Relaxed structures from a DFT study of an adlayer of CH3C on N/Ti-terminated TiN(100)

They can include metastable forms and reference structures, such as a clean host or a free molecule. Learned potentials proposed many of the starting structures, and made any amorphous part.

A slab (C20H30N48Ti48), relaxed in rev-vdW-DF2 with the first 48 atoms held:
146
Lattice="10.7848 0 0 -4.148 9.9552 0 0 0 22.5" pbc="T T F"
N 0.01 0 6
Ti 2.084 0.415 6
N 4.158 0.83 6
Ti 6.232 1.244 6
N 8.306 1.659 6
Ti -0.405 2.074 6
N 1.669 2.489 6
Ti 3.743 2.904 6
N 5.817 3.318 6
Ti 7.891 3.733 6
N -0.82 4.148 6
Ti 1.254 4.563 6
N 3.328 4.978 6
Ti 5.402 5.392 6
N 7.476 5.807 6
Ti -1.234 6.222 6
N 0.84 6.637 6
Ti 2.914 7.052 6
N 4.988 7.466 6
Ti 7.062 7.881 6
N -1.649 8.296 6
Ti 0.425 8.711 6
N 2.499 9.126 6
Ti 4.573 9.54 6
Ti 0.01 0 8.115
N 2.084 0.415 8.115
Ti 4.158 0.83 8.115
N 6.232 1.244 8.115
Ti 8.306 1.659 8.115
N -0.405 2.074 8.115
Ti 1.669 2.489 8.115
N 3.743 2.904 8.115
Ti 5.817 3.318 8.115
N 7.891 3.733 8.115
Ti -0.82 4.148 8.115
N 1.254 4.563 8.115
Ti 3.328 4.978 8.115
N 5.402 5.392 8.115
Ti 7.476 5.807 8.115
N -1.234 6.222 8.115
Ti 0.84 6.637 8.115
N 2.914 7.052 8.115
Ti 4.988 7.466 8.115
N 7.062 7.881 8.115
Ti -1.649 8.296 8.115
N 0.425 8.711 8.115
Ti 2.499 9.126 8.115
N 4.573 9.54 8.115
Ti 0.404 8.692 10.114
Ti 4.559 9.536 10.149
Ti 2.102 0.419 10.243
N 4.151 0.835 10.228
Ti 6.199 1.227 10.197
N 8.305 1.661 10.234
Ti -0.39 2.085 10.208
Ti 3.732 2.912 10.224
Ti 7.874 3.764 10.227
Ti 5.402 5.42 10.224
N 0.829 6.622 10.239
Ti 2.892 7.059 10.209
Ti 7.053 7.888 10.246
N -1.669 8.29 10.242
N 2.49 9.126 10.193
N -4.127 9.952 10.233
N 1.685 2.497 10.29
N 5.819 3.319 10.262
N -0.812 4.148 10.291
Ti 1.239 4.562 10.25
N 3.331 4.985 10.29
N 7.474 5.814 10.292
Ti -1.238 6.218 10.262
N 4.986 7.471 10.257
N 0.432 8.673 12.052
N 4.458 9.528 12.23
Ti 10.669 0.028 12.283
Ti 8.32 1.548 12.259
N -0.249 2.039 12.303
N 3.844 2.745 12.35
Ti 5.817 3.295 12.308
N 7.947 3.679 12.3
N 1.306 4.669 12.345
N 5.39 5.341 12.322
Ti 5.025 7.595 12.347
Ti 2.437 9.099 12.274
Ti 4.241 0.653 12.371
N 6.312 1.255 12.417
Ti 1.781 2.604 12.393
Ti -0.796 4.005 12.397
Ti 3.383 5.059 12.389
Ti 7.403 5.792 12.396
Ti 0.77 6.748 12.409
N 2.969 7.094 12.378
Ti -1.543 8.343 12.356
N 2.013 0.422 12.546
N -1.28 6.115 12.487
N 7.145 7.86 12.496
C 9.85 1.86 13.529
C 5.865 0.614 13.646
C 3.572 3.405 13.572
C 7.385 4.008 13.553
C 0.839 4.225 13.613
C 5.281 5.985 13.573
C 2.277 7.315 13.622
C 6.591 8.518 13.612
C 2.84 0.099 13.674
C -0.972 6.878 13.673
H 0.789 1.581 14.818
C -0.291 1.769 14.88
H 4.138 1.781 14.874
C 3.598 2.731 14.918
C 8.076 3.735 14.868
H -1.658 4.052 14.875
H 5.581 4.283 14.882
C 1.353 4.746 14.933
C 5.324 5.344 14.928
H 3.682 8.363 14.95
C 6.382 0.927 15.02
H 2.449 4.774 14.977
C 2.851 7.637 14.969
C -1.261 6.478 15.088
C 6.507 8.216 15.072
C -1.56 9.821 15.132
H 7.459 0.707 15.16
H 8.071 2.68 15.16
H 1.023 5.766 15.151
H 6.208 1.969 15.334
H 2.584 2.513 15.288
H -2.331 6.328 15.299
H -2.146 8.927 15.344
H 4.357 5.428 15.45
H -0.771 5.556 15.416
H 7.197 7.446 15.432
H 5.494 7.892 15.352
H 10.043 0.943 15.452
H -0.427 2.674 15.489
H 6.055 5.834 15.585
H 3.186 6.763 15.551
H 2.041 8.1 15.553
H -0.568 9.661 15.584
H 5.841 0.293 15.739
H 2.124 0.694 15.692
H 4.051 3.369 15.69
H 7.579 4.298 15.672
H 6.698 9.127 15.655
H 1.013 4.092 15.753
H -0.906 7.278 15.754

A slab (C20H30N48Ti48), relaxed in rev-vdW-DF2 with the first 48 atoms held:
146
Lattice="10.7848 0 0 -4.148 9.9552 0 0 0 22.5" pbc="T T F"
N 0.01 0 6
Ti 2.084 0.415 6
N 4.158 0.83 6
Ti 6.232 1.244 6
N 8.306 1.659 6
Ti -0.405 2.074 6
N 1.669 2.489 6
Ti 3.743 2.904 6
N 5.817 3.318 6
Ti 7.891 3.733 6
N -0.82 4.148 6
Ti 1.254 4.563 6
N 3.328 4.978 6
Ti 5.402 5.392 6
N 7.476 5.807 6
Ti -1.234 6.222 6
N 0.84 6.637 6
Ti 2.914 7.052 6
N 4.988 7.466 6
Ti 7.062 7.881 6
N -1.649 8.296 6
Ti 0.425 8.711 6
N 2.499 9.126 6
Ti 4.573 9.54 6
Ti 0.01 0 8.115
N 2.084 0.415 8.115
Ti 4.158 0.83 8.115
N 6.232 1.244 8.115
Ti 8.306 1.659 8.115
N -0.405 2.074 8.115
Ti 1.669 2.489 8.115
N 3.743 2.904 8.115
Ti 5.817 3.318 8.115
N 7.891 3.733 8.115
Ti -0.82 4.148 8.115
N 1.254 4.563 8.115
Ti 3.328 4.978 8.115
N 5.402 5.392 8.115
Ti 7.476 5.807 8.115
N -1.234 6.222 8.115
Ti 0.84 6.637 8.115
N 2.914 7.052 8.115
Ti 4.988 7.466 8.115
N 7.062 7.881 8.115
Ti -1.649 8.296 8.115
N 0.425 8.711 8.115
Ti 2.499 9.126 8.115
N 4.573 9.54 8.115
Ti 0.442 8.714 10.149
Ti 4.586 9.549 10.109
N 0.029 0.004 10.244
Ti 2.099 0.407 10.239
Ti 6.239 1.249 10.249
N 8.31 1.668 10.237
Ti 3.749 2.876 10.235
Ti 7.897 3.724 10.241
Ti 5.382 5.364 10.242
Ti -1.224 6.223 10.203
N 0.845 6.629 10.236
Ti 2.949 7.059 10.196
N 4.995 7.456 10.228
Ti 7.034 7.904 10.218
N -1.657 8.302 10.233
N 2.506 9.121 10.185
N 4.161 0.822 10.258
Ti -0.406 2.066 10.282
N 1.67 2.475 10.297
N 5.814 3.32 10.288
N -0.831 4.144 10.287
Ti 1.268 4.529 10.254
N 3.329 4.968 10.257
N 7.465 5.805 10.273
N 4.567 9.521 12.045
N 0.543 8.71 12.222
N 3.785 2.923 12.342
N 7.882 3.564 12.335
N 1.173 4.589 12.316
Ti 7.447 5.837 12.296
N -1.322 6.26 12.302
Ti 0.842 6.738 12.271
Ti -1.513 8.269 12.29
Ti 2.559 9.132 12.266
Ti 4.135 0.7 12.356
N 6.181 1.215 12.395
Ti 8.35 1.48 12.385
Ti 1.754 2.486 12.394
Ti 5.806 3.373 12.437
Ti -0.924 4.257 12.361
Ti 3.298 4.972 12.35
N 5.404 5.481 12.353
N 2.861 7.015 12.418
Ti 4.922 7.59 12.404
Ti 6.527 9.914 12.353
N 1.995 0.429 12.55
N -0.339 2.14 12.474
N 7.133 7.883 12.565
C 6.863 0.922 13.617
C 3.89 2.292 13.594
C 1.712 4.239 13.575
C 7.875 4.28 13.558
C 4.934 5.007 13.611
C -0.673 6.422 13.55
C 3.237 7.713 13.646
C -1.553 9.722 13.637
C 9.964 1.494 13.671
C 6.313 8.265 13.7
H -2.369 6.875 14.844
H 8.139 2.585 14.876
C 7.727 3.598 14.898
H -0.039 4.191 14.898
C 1.015 4.508 14.887
C 5.411 5.55 14.927
H 6.499 5.7 14.949
C -1.327 6.536 14.894
C 6.324 0.659 14.988
C 3.723 2.86 14.973
H 3.549 3.935 14.96
C 2.731 7.346 15.01
H 1.322 9.918 15.018
C 2.666 0.01 15.11
C -0.369 1.758 15.077
H 0.709 1.961 15.161
H 6.675 3.498 15.209
H 1.022 5.564 15.174
H 4.944 6.509 15.165
H 1.658 7.575 15.162
C 6.549 8.368 15.176
H 2.889 6.284 15.258
H 3.65 0.402 15.404
H 1.914 0.699 15.509
H 6.036 1.564 15.547
H 2.885 2.396 15.507
H -1.311 5.6 15.472
H -0.766 7.267 15.498
H -3.537 9.15 15.473
H 7.138 0.191 15.56
H -0.875 2.598 15.576
H 4.609 2.652 15.597
H 5.571 8.64 15.608
H -1.593 9.014 15.646
H 10.193 0.87 15.683
H 1.511 3.951 15.694
H 8.21 4.186 15.695
H 5.167 4.856 15.745
H 6.86 7.447 15.693
H 3.279 7.94 15.758

A slab (C20H30N48Ti48), relaxed in rev-vdW-DF2 with the first 48 atoms held:
146
Lattice="10.7848 0 0 -4.148 9.9552 0 0 0 22.5" pbc="T T F"
N 0.01 0 6
Ti 2.084 0.415 6
N 4.158 0.83 6
Ti 6.232 1.244 6
N 8.306 1.659 6
Ti -0.405 2.074 6
N 1.669 2.489 6
Ti 3.743 2.904 6
N 5.817 3.318 6
Ti 7.891 3.733 6
N -0.82 4.148 6
Ti 1.254 4.563 6
N 3.328 4.978 6
Ti 5.402 5.392 6
N 7.476 5.807 6
Ti -1.234 6.222 6
N 0.84 6.637 6
Ti 2.914 7.052 6
N 4.988 7.466 6
Ti 7.062 7.881 6
N -1.649 8.296 6
Ti 0.425 8.711 6
N 2.499 9.126 6
Ti 4.573 9.54 6
Ti 0.01 0 8.115
N 2.084 0.415 8.115
Ti 4.158 0.83 8.115
N 6.232 1.244 8.115
Ti 8.306 1.659 8.115
N -0.405 2.074 8.115
Ti 1.669 2.489 8.115
N 3.743 2.904 8.115
Ti 5.817 3.318 8.115
N 7.891 3.733 8.115
Ti -0.82 4.148 8.115
N 1.254 4.563 8.115
Ti 3.328 4.978 8.115
N 5.402 5.392 8.115
Ti 7.476 5.807 8.115
N -1.234 6.222 8.115
Ti 0.84 6.637 8.115
N 2.914 7.052 8.115
Ti 4.988 7.466 8.115
N 7.062 7.881 8.115
Ti -1.649 8.296 8.115
N 0.425 8.711 8.115
Ti 2.499 9.126 8.115
N 4.573 9.54 8.115
Ti 0.445 8.719 10.149
Ti 4.593 9.553 10.12
N 0.029 0.001 10.243
Ti 2.091 0.404 10.234
Ti 6.254 1.237 10.206
N 8.316 1.67 10.238
Ti -0.399 2.08 10.245
Ti 3.743 2.884 10.235
Ti 1.261 4.543 10.211
N 3.326 4.979 10.249
Ti 5.415 5.387 10.243
Ti -1.255 6.211 10.207
N 0.844 6.641 10.233
Ti 2.954 7.071 10.201
N 4.993 7.458 10.237
Ti 7.042 7.87 10.236
N -1.658 8.299 10.233
N 2.512 9.122 10.195
N 4.16 0.829 10.255
N 1.67 2.486 10.296
N 5.81 3.31 10.289
Ti 7.905 3.731 10.25
N -0.825 4.155 10.283
N 7.46 5.796 10.291
N 4.581 9.583 12.059
Ti 3.279 4.987 12.248
Ti 0.836 6.777 12.249
N 0.541 8.739 12.231
Ti 4.128 0.704 12.343
N 3.725 2.963 12.343
N 7.852 3.637 12.342
N 1.22 4.689 12.308
N -1.392 6.252 12.297
Ti -1.525 8.27 12.286
Ti 2.564 9.165 12.284
N 6.188 1.206 12.358
Ti 8.388 1.555 12.392
N -0.387 2.171 12.397
Ti 1.699 2.479 12.411
Ti 5.758 3.23 12.398
Ti -0.789 4.294 12.405
N 5.288 5.529 12.358
Ti 7.372 5.685 12.388
Ti 4.898 7.636 12.396
Ti 6.552 9.893 12.366
N 2.018 0.438 12.467
N 2.847 7.03 12.532
N 7.138 7.866 12.56
C -0.708 6.452 13.516
C 6.872 1.026 13.609
C -0.529 1.457 13.633
C 3.932 2.314 13.573
C 8.354 4.024 13.611
C 1.501 4.141 13.577
C 5.63 4.896 13.575
C -1.596 9.748 13.607
C 3.287 7.784 13.696
C 6.309 8.182 13.687
H 1.09 5.898 14.781
H -2.433 6.479 14.829
C 3.732 2.943 14.916
H 6.708 3.497 14.947
C 7.802 3.553 14.936
H 3.723 4.03 14.852
C 1.322 4.837 14.9
C 5.557 5.558 14.927
C -1.337 6.446 14.877
H 4.934 6.455 14.89
H 5.427 0.056 14.951
C 6.282 0.754 14.959
C -0.322 2.043 14.998
C 2.58 0.1 15.07
H -0.736 3.053 15.089
C 2.86 7.583 15.12
C 6.591 8.428 15.14
H 8.159 2.558 15.223
H 0.734 2.131 15.299
H 6.546 5.873 15.292
H 1.79 7.8 15.31
H -3.896 9.462 15.341
H 3.56 0.487 15.381
H 1.828 0.818 15.414
H 2.798 2.634 15.409
H 5.972 1.654 15.511
H 0.51 4.395 15.498
H 2.212 4.764 15.538
H -1.074 5.554 15.465
H 3.067 6.583 15.529
H -0.99 7.314 15.46
H 7.071 0.289 15.566
H 4.543 2.665 15.609
H 7.349 7.783 15.606
H -1.722 9.131 15.643
H 9.968 1.401 15.745
H 8.102 4.252 15.733
H 5.176 4.876 15.701
H 3.433 8.291 15.737
H 5.651 8.27 15.69

A slab (C24H36N48Ti48), relaxed in rev-vdW-DF2 with the first 48 atoms held:
156
Lattice="10.7848 0 0 -4.148 9.9552 0 0 0 22.5" pbc="T T F"
N 0.01 0 6
Ti 2.084 0.415 6
N 4.158 0.83 6
Ti 6.232 1.244 6
N 8.306 1.659 6
Ti -0.405 2.074 6
N 1.669 2.489 6
Ti 3.743 2.904 6
N 5.817 3.318 6
Ti 7.891 3.733 6
N -0.82 4.148 6
Ti 1.254 4.563 6
N 3.328 4.978 6
Ti 5.402 5.392 6
N 7.476 5.807 6
Ti -1.234 6.222 6
N 0.84 6.637 6
Ti 2.914 7.052 6
N 4.988 7.466 6
Ti 7.062 7.881 6
N -1.649 8.296 6
Ti 0.425 8.711 6
N 2.499 9.126 6
Ti 4.573 9.54 6
Ti 0.01 0 8.115
N 2.084 0.415 8.115
Ti 4.158 0.83 8.115
N 6.232 1.244 8.115
Ti 8.306 1.659 8.115
N -0.405 2.074 8.115
Ti 1.669 2.489 8.115
N 3.743 2.904 8.115
Ti 5.817 3.318 8.115
N 7.891 3.733 8.115
Ti -0.82 4.148 8.115
N 1.254 4.563 8.115
Ti 3.328 4.978 8.115
N 5.402 5.392 8.115
Ti 7.476 5.807 8.115
N -1.234 6.222 8.115
Ti 0.84 6.637 8.115
N 2.914 7.052 8.115
Ti 4.988 7.466 8.115
N 7.062 7.881 8.115
Ti -1.649 8.296 8.115
N 0.425 8.711 8.115
Ti 2.499 9.126 8.115
N 4.573 9.54 8.115
Ti 2.098 0.426 10.191
Ti 6.237 1.262 10.191
Ti -0.391 2.086 10.191
Ti 3.748 2.921 10.191
Ti 7.906 3.745 10.191
Ti 1.259 4.581 10.191
Ti 5.417 5.404 10.191
Ti -1.229 6.24 10.191
Ti 2.928 7.063 10.191
Ti 7.067 7.899 10.191
Ti 0.439 8.722 10.191
Ti 4.578 9.558 10.191
N 4.155 0.833 10.26
N 8.31 1.658 10.26
N 1.666 2.492 10.26
N 5.821 3.317 10.26
N -0.823 4.152 10.26
N 3.332 4.976 10.26
N 7.473 5.811 10.26
N 0.844 6.636 10.26
N 4.985 7.47 10.26
N -1.645 8.295 10.26
N 2.496 9.129 10.26
N -4.134 9.954 10.26
N 2.094 0.317 12.306
N 6.138 1.217 12.306
N -0.395 1.976 12.306
N 3.649 2.876 12.306
N 7.902 3.636 12.306
N 1.16 4.535 12.306
N 5.413 5.295 12.306
N -1.329 6.194 12.306
N 2.924 6.954 12.306
N 6.967 7.853 12.306
N 0.435 8.613 12.306
N 4.478 9.513 12.306
Ti 4.055 0.881 12.373
Ti 8.393 1.584 12.373
Ti 1.566 2.54 12.373
Ti 5.904 3.244 12.374
Ti -0.922 4.199 12.373
Ti 3.415 4.902 12.373
Ti 7.373 5.859 12.373
Ti 0.926 6.562 12.373
Ti 4.885 7.518 12.373
Ti -1.562 8.221 12.373
Ti 2.396 9.177 12.373
Ti -4.051 9.88 12.373
C 2.033 0.97 13.567
C 6.764 1.411 13.567
C -0.456 2.629 13.567
C 4.275 3.07 13.567
C 7.84 4.289 13.567
C 1.786 4.729 13.567
C 5.351 5.948 13.567
C -0.702 6.389 13.567
C 2.862 7.607 13.567
C -3.191 8.048 13.567
C 0.374 9.266 13.567
C 5.105 9.707 13.567
C 2.325 0.382 14.916
H -0.117 0.954 14.887
H 5.087 1.081 14.889
C 6.109 1.454 14.916
C -0.164 2.042 14.916
H 8.18 2.614 14.888
H 2.598 2.739 14.888
C 3.62 3.114 14.916
C 8.132 3.701 14.916
H 5.692 4.272 14.886
H 0.108 4.399 14.887
C 1.131 4.772 14.916
C 5.643 5.359 14.916
H 3.202 5.932 14.888
H -2.38 6.058 14.888
C -1.357 6.432 14.916
C 3.155 7.019 14.916
H 0.714 7.591 14.888
H 5.917 7.717 14.888
C 6.939 8.091 14.916
C 0.666 8.679 14.916
H -1.774 9.249 14.886
H 3.427 9.377 14.887
C 4.449 9.75 14.916
H 3.275 0.747 15.321
H 8.569 0.812 15.321
H 0.788 2.404 15.32
H 6.08 2.473 15.321
H 3.589 4.132 15.32
H 9.084 4.065 15.32
H 6.593 5.724 15.321
H 1.102 5.79 15.321
H 4.106 7.382 15.32
H -1.387 7.45 15.32
H 1.617 9.042 15.32
H 6.907 9.11 15.32
H 1.574 0.658 15.667
H 6.655 0.87 15.668
H -0.913 2.321 15.667
H 4.166 2.53 15.668
H 7.383 3.98 15.667
H 1.675 4.186 15.667
H 4.893 5.636 15.667
H -0.811 5.848 15.668
H 2.406 7.299 15.667
H 7.485 7.508 15.668
H -0.083 8.958 15.667
H 4.994 9.164 15.667

A slab (C24H36N48Ti48), relaxed in rev-vdW-DF2 with the first 48 atoms held:
156
Lattice="10.7848 0 0 -4.148 9.9552 0 0 0 22.5" pbc="T T F"
N 0.01 0 6
Ti 2.084 0.415 6
N 4.158 0.83 6
Ti 6.232 1.244 6
N 8.306 1.659 6
Ti -0.405 2.074 6
N 1.669 2.489 6
Ti 3.743 2.904 6
N 5.817 3.318 6
Ti 7.891 3.733 6
N -0.82 4.148 6
Ti 1.254 4.563 6
N 3.328 4.978 6
Ti 5.402 5.392 6
N 7.476 5.807 6
Ti -1.234 6.222 6
N 0.84 6.637 6
Ti 2.914 7.052 6
N 4.988 7.466 6
Ti 7.062 7.881 6
N -1.649 8.296 6
Ti 0.425 8.711 6
N 2.499 9.126 6
Ti 4.573 9.54 6
Ti 0.01 0 8.115
N 2.084 0.415 8.115
Ti 4.158 0.83 8.115
N 6.232 1.244 8.115
Ti 8.306 1.659 8.115
N -0.405 2.074 8.115
Ti 1.669 2.489 8.115
N 3.743 2.904 8.115
Ti 5.817 3.318 8.115
N 7.891 3.733 8.115
Ti -0.82 4.148 8.115
N 1.254 4.563 8.115
Ti 3.328 4.978 8.115
N 5.402 5.392 8.115
Ti 7.476 5.807 8.115
N -1.234 6.222 8.115
Ti 0.84 6.637 8.115
N 2.914 7.052 8.115
Ti 4.988 7.466 8.115
N 7.062 7.881 8.115
Ti -1.649 8.296 8.115
N 0.425 8.711 8.115
Ti 2.499 9.126 8.115
N 4.573 9.54 8.115
Ti 2.095 0.392 10.196
Ti 6.259 1.259 10.187
Ti -0.381 2.064 10.188
Ti 3.755 2.881 10.196
Ti 7.918 3.748 10.187
Ti 1.278 4.553 10.188
Ti 5.414 5.37 10.196
Ti -1.207 6.236 10.187
Ti 2.937 7.041 10.188
Ti 7.073 7.859 10.196
Ti 0.452 8.725 10.187
Ti 4.596 9.53 10.188
N 4.157 0.83 10.264
N 8.319 1.672 10.251
N 1.671 2.478 10.265
N 5.817 3.318 10.264
N -0.806 4.161 10.251
N 3.33 4.966 10.265
N 7.476 5.808 10.264
N 0.853 6.65 10.251
N 4.99 7.455 10.265
N -1.65 8.296 10.264
N 2.512 9.138 10.251
N -4.136 9.944 10.265
N 1.979 0.358 12.326
N 6.163 1.273 12.293
N -0.419 2.167 12.291
N 3.638 2.848 12.327
N 7.823 3.764 12.293
N 1.24 4.655 12.291
N 5.298 5.335 12.326
N -1.303 6.251 12.293
N 2.899 7.144 12.291
N 6.956 7.826 12.327
N 0.356 8.741 12.293
N 4.558 9.633 12.291
Ti 4.152 0.845 12.392
Ti 8.377 1.772 12.353
Ti 1.597 2.381 12.384
Ti 5.812 3.332 12.391
Ti -0.748 4.26 12.353
Ti 3.256 4.87 12.383
Ti 7.47 5.823 12.392
Ti 0.911 6.749 12.354
Ti 4.916 7.358 12.383
Ti -1.655 8.31 12.392
Ti 2.57 9.238 12.353
Ti 6.574 9.848 12.383
C 6.826 1.258 13.54
C 8.487 3.744 13.541
C -0.64 6.234 13.541
C 1.02 8.721 13.541
C 2.603 0.478 13.602
C -0.246 1.548 13.558
C 4.263 2.964 13.603
C 1.413 4.037 13.558
C 5.921 5.457 13.603
C 3.072 6.525 13.558
C -3.203 7.941 13.603
C 4.731 9.014 13.558
H 5.097 0.834 14.735
H 6.757 3.325 14.737
H -2.37 5.811 14.735
H -0.71 8.304 14.736
H 8.517 0.756 14.85
H -0.609 3.244 14.85
H 1.051 5.733 14.85
H 2.71 8.222 14.85
H 0.91 0.218 14.898
C 6.157 1.02 14.86
C -0.227 2.226 14.9
H 2.57 2.708 14.899
C 7.818 3.508 14.861
C 1.432 4.715 14.899
H 4.228 5.196 14.899
C -1.31 5.998 14.861
C 3.092 7.204 14.899
H 5.888 7.686 14.899
C 0.351 8.485 14.861
C 4.751 9.693 14.899
C 1.995 0.265 14.956
C 3.655 2.753 14.956
C 5.314 5.243 14.956
C 6.973 7.731 14.957
H 0.783 2.28 15.317
H 2.442 4.768 15.317
H 4.101 7.257 15.317
H 5.76 9.745 15.317
H 6.568 0.139 15.37
H 8.225 2.625 15.37
H 5.649 4.327 15.449
H -0.898 5.119 15.372
H 0.758 7.602 15.37
H -1.817 9.305 15.45
H 3.989 1.837 15.45
H 7.307 6.815 15.45
H 6.259 1.85 15.575
H 7.923 4.336 15.577
H -1.209 6.83 15.573
H 0.457 9.314 15.577
H 2.252 1.063 15.66
H 9.972 1.683 15.652
H 3.914 3.55 15.661
H 0.846 4.172 15.652
H 5.571 6.04 15.661
H 2.505 6.661 15.652
H -3.553 8.529 15.661
H 4.164 9.15 15.652
